Relaxed structures: Fm-3m NaH(100) on Fm-3m CaO(100)

5 cells of NaH(100) on 5 of CaO(100), with [03-1] along [01-3]; the film is strained by +0.7% and +0.7% in the plane and −0.1% along its normal. The learned potential PET-MAD placed the film on the substrate, for up to three pairs of terminations. DFT then relaxed up to 6 Å on each side of the interface, with the rest of the substrate held and the rest of the film rigid, and the same atoms of each slab alone.

The interface (40 Ca, 40 H, 40 Na and 40 O atoms), relaxed in r2SCAN+rVV10:
160
Lattice="3.3892 6.7783 0 -6.7783 3.3892 0 0 0 50.4" pbc="T T F"
Ca -1.694 1.692 7.101
O -3.39 3.386 7.131
O -0.001 3.386 7.131
Ca -5.083 5.081 7.101
Ca -1.694 5.081 7.101
Ca 1.696 5.081 7.101
O -3.39 6.775 7.131
O -0.001 6.775 7.131
O 3.389 6.775 7.131
Ca -1.694 8.47 7.101
O -1.695 1.694 9.476
Ca -6.778 3.388 9.466
Ca -3.389 3.388 9.466
Ca 0.001 3.388 9.466
O -5.085 5.084 9.476
O -1.695 5.084 9.476
O 1.694 5.084 9.476
Ca -3.389 6.777 9.466
Ca 0.001 6.777 9.466
O -1.695 8.473 9.476
O 0 0 11.858
Ca -1.695 1.695 11.858
O -3.389 3.389 11.858
O 0 3.389 11.858
Ca -5.084 5.084 11.858
Ca -1.695 5.084 11.858
Ca 1.695 5.084 11.858
O -3.389 6.778 11.858
O 0 6.778 11.858
Ca -1.695 8.473 11.858
Ca 0 0 14.255
O -1.695 1.695 14.255
Ca -3.389 3.389 14.255
Ca 0 3.389 14.255
O -5.084 5.084 14.255
O -1.695 5.084 14.255
O 1.695 5.084 14.255
Ca -3.389 6.778 14.255
Ca 0 6.778 14.255
O -1.695 8.473 14.255
O 0 0 16.651
Ca -1.695 1.695 16.651
O -3.389 3.389 16.651
O 0 3.389 16.651
Ca -5.084 5.084 16.651
Ca -1.695 5.084 16.651
Ca 1.695 5.084 16.651
O -3.389 6.778 16.651
O 0 6.778 16.651
Ca -1.695 8.473 16.651
Ca 0 0 19.048
O -1.695 1.695 19.048
Ca -3.389 3.389 19.048
Ca 0 3.389 19.048
O -5.084 5.084 19.048
O -1.695 5.084 19.048
O 1.695 5.084 19.048
Ca -3.389 6.778 19.048
Ca 0 6.778 19.048
O -1.695 8.473 19.048
O 0.001 0 21.433
Ca -1.696 1.696 21.431
O -3.388 3.389 21.434
O 0.002 3.39 21.434
Ca -5.082 5.086 21.43
Ca -1.694 5.085 21.427
Ca 1.695 5.083 21.431
O -3.388 6.778 21.434
O 0.001 6.78 21.435
Ca -1.692 8.473 21.43
O -1.688 1.687 23.799
Ca -6.776 3.391 23.778
Ca -3.378 3.395 23.801
Ca -0.003 3.4 23.8
O -5.09 5.08 23.799
O -1.692 5.085 23.787
O 1.704 5.09 23.798
Ca -3.383 6.77 23.801
Ca -0.008 6.775 23.8
O -1.697 8.482 23.799
Na -1.709 1.641 26.155
H -3.329 3.375 26.215
H 0.02 3.448 26.218
Na -5.136 5.103 26.159
Na -1.69 5.083 26.247
Na 1.752 5.07 26.154
H -3.403 6.721 26.215
H -0.057 6.798 26.219
Na -1.676 8.528 26.157
H -6.774 3.388 26.312
H -1.668 5.065 28.986
Na -3.362 10.149 29.013
H 0.415 2.321 29.103
Na -2.059 2.725 29.118
H -4.41 2.985 29.109
Na 0.675 4.67 29.115
Na -4.007 5.458 29.115
H 1.078 7.142 29.107
Na -1.27 7.407 29.113
H -3.742 7.81 29.111
Na 0.368 2.353 31.48
H -2.005 2.692 31.48
Na -4.377 3.031 31.48
H 0.706 4.726 31.48
Na -1.666 5.065 31.48
H -4.038 5.404 31.48
Na 1.045 7.098 31.48
H -1.327 7.437 31.48
Na -3.699 7.776 31.48
H -3.361 10.149 31.48
H 0.368 2.353 33.858
Na -2.005 2.692 33.858
H -4.377 3.031 33.858
Na 0.706 4.726 33.858
H -1.666 5.065 33.858
Na -4.038 5.404 33.858
H 1.045 7.098 33.858
Na -1.327 7.437 33.858
H -3.699 7.776 33.858
Na -3.361 10.149 33.858
Na 0.368 2.353 36.236
H -2.005 2.692 36.236
Na -4.377 3.031 36.236
H 0.706 4.726 36.236
Na -1.666 5.065 36.236
H -4.038 5.404 36.236
Na 1.045 7.098 36.236
H -1.327 7.437 36.236
Na -3.699 7.776 36.236
H -3.361 10.149 36.236
H 0.368 2.353 38.614
Na -2.005 2.692 38.614
H -4.377 3.031 38.614
Na 0.706 4.726 38.614
H -1.666 5.065 38.614
Na -4.038 5.404 38.614
H 1.045 7.098 38.614
Na -1.327 7.437 38.614
H -3.699 7.776 38.614
Na -3.361 10.149 38.614
Na 0.377 2.36 40.984
H -2.005 2.697 40.979
Na -4.368 3.038 40.984
H -6.75 3.375 40.979
H 0.707 4.731 40.979
Na -1.657 5.072 40.984
H -4.038 5.409 40.979
Na 1.054 7.105 40.984
H -1.327 7.442 40.979
Na -3.69 7.783 40.984
Na -2.005 2.693 43.349
Na 0.707 4.726 43.349
Na -4.038 5.404 43.349
Na -1.327 7.438 43.349
Na -3.361 10.149 43.349
H 0.362 2.353 43.37
H -4.383 3.031 43.37
H -1.672 5.065 43.37
H 1.039 7.098 43.37
H -3.705 7.776 43.37

The strained slab of Fm-3m NaH(100) alone (40 H and 40 Na atoms), relaxed in r2SCAN+rVV10:
80
Lattice="3.3892 6.7783 0 -6.7783 3.3892 0 0 0 30.24" pbc="T T F"
Na 0.373 2.349 6.821
H -2.012 2.693 6.809
Na -4.375 3.026 6.824
H 0.702 4.722 6.805
Na -1.661 5.058 6.82
H -4.043 5.399 6.804
Na 1.049 7.096 6.822
H -1.333 7.435 6.805
Na -3.695 7.772 6.821
H -3.366 10.149 6.806
H 0.364 2.353 9.191
Na -2.002 2.688 9.191
H -4.382 3.03 9.192
Na 0.709 4.718 9.188
H -1.667 5.064 9.193
Na -4.036 5.397 9.185
H 1.043 7.097 9.19
Na -1.322 7.43 9.191
H -3.701 7.775 9.188
Na -3.359 10.14 9.19
Na 0.371 2.346 11.546
H -2.002 2.685 11.546
Na -4.374 3.024 11.546
H 0.709 4.719 11.546
Na -1.663 5.058 11.546
H -4.035 5.396 11.546
Na 1.048 7.091 11.546
H -1.324 7.43 11.546
Na -3.696 7.769 11.546
H -3.358 10.141 11.546
H 0.371 2.346 13.924
Na -2.002 2.685 13.924
H -4.374 3.024 13.924
Na 0.709 4.719 13.924
H -1.663 5.058 13.924
Na -4.035 5.396 13.924
H 1.048 7.091 13.924
Na -1.324 7.43 13.924
H -3.696 7.769 13.924
Na -3.358 10.141 13.924
Na 0.371 2.346 16.302
H -2.002 2.685 16.302
Na -4.374 3.024 16.302
H 0.709 4.719 16.302
Na -1.663 5.058 16.302
H -4.035 5.396 16.302
Na 1.048 7.091 16.302
H -1.324 7.43 16.302
Na -3.696 7.769 16.302
H -3.358 10.141 16.302
H 0.371 2.346 18.68
Na -2.002 2.685 18.68
H -4.374 3.024 18.68
Na 0.709 4.719 18.68
H -1.663 5.058 18.68
Na -4.035 5.396 18.68
H 1.048 7.091 18.68
Na -1.324 7.43 18.68
H -3.696 7.769 18.68
Na -3.358 10.141 18.68
Na 0.38 2.353 21.05
H -2.002 2.69 21.045
Na -4.365 3.031 21.05
H 0.71 4.724 21.045
Na -1.654 5.064 21.05
H -4.035 5.401 21.045
Na 1.057 7.098 21.05
H -1.324 7.435 21.045
Na -3.687 7.776 21.05
H -3.357 10.146 21.045
H 0.365 2.346 23.436
Na -2.002 2.685 23.415
H -4.38 3.024 23.436
Na 0.71 4.719 23.415
H -1.669 5.057 23.436
Na -4.035 5.397 23.415
H 1.042 7.091 23.436
Na -1.324 7.43 23.415
H -3.703 7.769 23.436
Na -3.358 10.142 23.415
